Relaxed crystal structures

LuTaC2 (R-3m), relaxed in PBE:
{"group": "R-3m", "cell": {"a": 3.26, "c": 16.341}, "sites": [["Lu", "3a", 0, 0, 0], ["Ta", "3b", 0, 0, 0.5], ["C", "6c", 0, 0, 0.2421]]}

TaWC2 (R3m), relaxed in r2SCAN:
{"group": "R3m", "cell": {"a": 3.032, "c": 16.317}, "sites": [["W", "3a", 0, 0, 0], ["Ta", "3a", 0, 0, 0.1731], ["C", "3a", 0, 0, 0.7526], ["C", "3a", 0, 0, 0.5888]]}

TaVC2 (P4/mmm), relaxed in r2SCAN:
{"group": "P4/mmm", "cell": {"a": 3.073, "c": 4.348}, "sites": [["V", "1a", 0, 0, 0], ["Ta", "1d", 0.5, 0.5, 0.5], ["C", "1c", 0.5, 0.5, 0], ["C", "1b", 0, 0, 0.5]]}

TaReB2 (Amm2), relaxed in r2SCAN:
{"group": "Amm2", "cell": {"a": 3.088, "b": 3.222, "c": 8.465}, "sites": [["Ta", "2a", 0, 0, 0.146], ["Re", "2b", 0.5, 0, 0.8572], ["B", "2a", 0, 0, 0.4409], ["B", "2b", 0.5, 0, 0.5616]]}
